Relaxed surfaces of UMnPt6 (P4/mmm)

Miller indices refer to the conventional cell with roughly a = 5.7 Å, c = 4.1 Å. A slab's termination, or an adsorbate's site, needn't be the most stable one. Unless it was free, the lattice is the bulk crystal's, which may come from another functional.

A (201) slab with O added as an adsorbate (4 Mn, 1 O, 24 Pt and 4 U atoms, net moment 18.9 μB), relaxed in RPBE with the first 16 atoms held:
33
Lattice="5.7478 0 0 0 10.0101 0 0 0 22.4817" pbc="T T F"
U 0 6.634 6.306
Pt 0 1.677 6.502
Mn 2.874 1.689 6.536
Pt 1.415 9.18 6.452
Pt 4.333 9.18 6.452
Pt 1.467 4.244 6.571
Pt 4.281 4.244 6.571
Pt 2.874 6.645 6.555
U 0 0.046 8.713
Pt 2.874 0.055 8.847
Pt 1.427 2.558 8.85
Pt 4.321 2.558 8.85
Mn 2.874 5.06 8.814
Pt 1.428 7.562 8.825
Pt 4.32 7.562 8.825
Pt 0 5.058 8.869
Pt 1.421 0.907 11.113
Pt 4.327 0.907 11.113
Pt 2.874 3.413 11.118
Pt 0 8.394 11.135
Mn 2.874 8.423 11.148
Pt 1.426 5.908 11.16
Pt 4.322 5.908 11.16
U 0 3.428 11.268
Pt 2.874 6.863 13.36
Pt 1.481 9.269 13.377
Pt 4.267 9.269 13.377
Pt 0 1.75 13.476
Mn 2.874 1.75 13.46
Pt 1.433 4.229 13.496
Pt 4.315 4.229 13.496
U 0 6.827 13.883
O 0 6.768 15.684

A (201) slab with OH added as an adsorbate (1 H, 4 Mn, 1 O, 24 Pt and 4 U atoms, net moment 19.9 μB), relaxed in RPBE with the first 16 atoms held:
34
Lattice="5.7478 0 0 0 10.0101 0 0 0 22.4817" pbc="T T F"
U 0 6.634 6.306
Pt 0 1.677 6.502
Mn 2.874 1.689 6.536
Pt 1.415 9.18 6.452
Pt 4.333 9.18 6.452
Pt 1.467 4.244 6.571
Pt 4.281 4.244 6.571
Pt 2.874 6.645 6.555
U 0 0.046 8.713
Pt 2.874 0.055 8.847
Pt 1.427 2.558 8.85
Pt 4.321 2.558 8.85
Mn 2.874 5.06 8.814
Pt 1.428 7.562 8.825
Pt 4.32 7.562 8.825
Pt 0 5.058 8.869
Pt 1.424 0.91 11.124
Pt 4.323 0.91 11.124
Pt 2.874 3.41 11.13
Pt 1.427 5.912 11.147
Pt 5.747 8.412 11.114
Pt 4.321 5.909 11.15
Mn 2.874 8.42 11.153
U 5.747 3.431 11.268
Mn 2.874 1.767 13.446
Pt 2.872 6.845 13.378
Pt 1.471 9.244 13.386
Pt 4.279 9.243 13.388
Pt 5.747 1.774 13.474
Pt 1.423 4.281 13.507
Pt 4.324 4.278 13.513
U 5.745 6.84 13.864
O 5.659 6.837 15.904
H 5.278 6.913 16.792

A (201) slab (4 Mn, 24 Pt and 4 U atoms, net moment 20.4 μB), relaxed in RPBE with the first 16 atoms held:
32
Lattice="5.7478 0 0 0 10.0101 0 0 0 22.4817" pbc="T T F"
U 0 6.634 6.306
Pt 0 1.677 6.502
Mn 2.874 1.689 6.536
Pt 1.415 9.18 6.452
Pt 4.333 9.18 6.452
Pt 1.467 4.244 6.571
Pt 4.281 4.244 6.571
Pt 2.874 6.645 6.555
U 0 0.046 8.713
Pt 2.874 0.055 8.847
Pt 1.427 2.558 8.85
Pt 4.321 2.558 8.85
Mn 2.874 5.06 8.814
Pt 1.428 7.562 8.825
Pt 4.32 7.562 8.825
Pt 0 5.058 8.869
Pt 1.425 0.904 11.132
Pt 4.322 0.904 11.132
Pt 2.874 3.402 11.134
Pt 0 8.416 11.112
Pt 1.43 5.906 11.159
Pt 4.319 5.907 11.159
Mn 2.874 8.415 11.17
U 0 3.416 11.269
Mn 2.874 1.767 13.445
Pt 2.874 6.827 13.43
Pt 1.466 9.228 13.412
Pt 4.283 9.227 13.413
Pt 0 1.781 13.479
Pt 1.416 4.289 13.527
Pt 4.331 4.289 13.527
U 0 6.834 13.673

A (201) slab with H added as an adsorbate (1 H, 4 Mn, 24 Pt and 4 U atoms, net moment 21.1 μB), relaxed in RPBE with the first 16 atoms held:
33
Lattice="5.7478 0 0 0 10.0101 0 0 0 22.4817" pbc="T T F"
U 0 6.634 6.306
Pt 0 1.677 6.502
Mn 2.874 1.689 6.536
Pt 1.415 9.18 6.452
Pt 4.333 9.18 6.452
Pt 1.467 4.244 6.571
Pt 4.281 4.244 6.571
Pt 2.874 6.645 6.555
U 0 0.046 8.713
Pt 2.874 0.055 8.847
Pt 1.427 2.558 8.85
Pt 4.321 2.558 8.85
Mn 2.874 5.06 8.814
Pt 1.428 7.562 8.825
Pt 4.32 7.562 8.825
Pt 0 5.058 8.869
Pt 1.428 0.904 11.12
Pt 4.32 0.904 11.12
Pt 0 8.404 11.111
Pt 2.874 3.409 11.162
Pt 1.424 5.893 11.167
Pt 4.324 5.893 11.167
Mn 2.874 8.399 11.161
U 0 3.416 11.271
Pt 2.874 6.811 13.432
Pt 1.481 9.228 13.405
Pt 4.267 9.228 13.405
Pt 0 1.717 13.454
Mn 2.874 1.737 13.453
Pt 1.444 4.218 13.575
Pt 4.304 4.218 13.575
U 0 6.886 13.658
H 0 4.388 14.631

A (201) slab with H added as an adsorbate (1 H, 4 Mn, 24 Pt and 4 U atoms, net moment 20.9 μB), relaxed in RPBE with the first 16 atoms held:
33
Lattice="5.7478 0 0 0 10.0101 0 0 0 22.4817" pbc="T T F"
U 0 6.634 6.306
Pt 0 1.677 6.502
Mn 2.874 1.689 6.536
Pt 1.415 9.18 6.452
Pt 4.333 9.18 6.452
Pt 1.467 4.244 6.571
Pt 4.281 4.244 6.571
Pt 2.874 6.645 6.555
U 0 0.046 8.713
Pt 2.874 0.055 8.847
Pt 1.427 2.558 8.85
Pt 4.321 2.558 8.85
Mn 2.874 5.06 8.814
Pt 1.428 7.562 8.825
Pt 4.32 7.562 8.825
Pt 0 5.058 8.869
Pt 1.421 0.914 11.138
Pt 2.858 3.41 11.135
Pt 5.743 8.421 11.11
Pt 4.325 0.929 11.153
Pt 1.405 5.899 11.186
Pt 4.308 5.915 11.152
Mn 2.868 8.413 11.161
U 5.74 3.42 11.257
Mn 2.899 1.738 13.433
Pt 2.863 6.819 13.432
Pt 1.457 9.211 13.409
Pt 4.267 9.233 13.407
Pt 5.738 1.777 13.538
Pt 4.307 4.312 13.501
Pt 1.396 4.287 13.581
U 5.726 6.852 13.676
H 0.911 2.873 14.595

A (201) slab with S added as an adsorbate (4 Mn, 24 Pt, 1 S and 4 U atoms, net moment 20.1 μB), relaxed in RPBE with the first 16 atoms held:
33
Lattice="5.7478 0 0 0 10.0101 0 0 0 22.4817" pbc="T T F"
U 0 6.634 6.306
Pt 0 1.677 6.502
Mn 2.874 1.689 6.536
Pt 1.415 9.18 6.452
Pt 4.333 9.18 6.452
Pt 1.467 4.244 6.571
Pt 4.281 4.244 6.571
Pt 2.874 6.645 6.555
U 0 0.046 8.713
Pt 2.874 0.055 8.847
Pt 1.427 2.558 8.85
Pt 4.321 2.558 8.85
Mn 2.874 5.06 8.814
Pt 1.428 7.562 8.825
Pt 4.32 7.562 8.825
Pt 0 5.058 8.869
Pt 1.408 0.93 11.143
Pt 2.853 3.422 11.134
Pt 4.314 5.923 11.142
Pt 5.743 8.438 11.098
Pt 4.307 0.961 11.186
U 0.001 3.427 11.24
Pt 1.405 5.906 11.197
Mn 2.87 8.429 11.151
Pt 2.918 6.852 13.414
Pt 1.466 9.202 13.398
Pt 4.295 9.209 13.404
Mn 2.927 1.717 13.498
Pt 5.678 1.715 13.539
Pt 4.349 4.329 13.464
Pt 1.46 4.42 13.587
U 0.004 6.859 13.692
S 1.464 2.592 15.095

A (201) slab (4 Mn, 24 Pt and 4 U atoms, net moment 20.5 μB), relaxed in RPBE with the first 16 atoms held:
32
Lattice="5.7478 0 0 0 10.0101 0 0 0 22.4817" pbc="T T F"
U 0 6.634 6.306
Pt 0 1.677 6.502
Mn 2.874 1.689 6.536
Pt 1.415 9.18 6.452
Pt 4.333 9.18 6.452
Pt 1.467 4.244 6.571
Pt 4.281 4.244 6.571
Pt 2.874 6.645 6.555
U 0 0.046 8.713
Pt 2.874 0.055 8.847
Pt 1.427 2.558 8.85
Pt 4.321 2.558 8.85
Mn 2.874 5.06 8.814
Pt 1.428 7.562 8.825
Pt 4.32 7.562 8.825
Pt 0 5.058 8.869
Pt 1.425 0.906 11.131
Pt 4.322 0.906 11.13
Pt 2.872 3.408 11.136
Pt 0 8.417 11.114
Pt 1.428 5.911 11.158
Pt 4.318 5.911 11.154
Mn 2.874 8.415 11.17
U 5.747 3.421 11.269
Mn 2.875 1.77 13.445
Pt 2.873 6.83 13.428
Pt 1.468 9.23 13.413
Pt 4.283 9.23 13.411
Pt 0.001 1.786 13.479
Pt 1.413 4.298 13.531
Pt 4.33 4.293 13.527
U 5.747 6.838 13.675
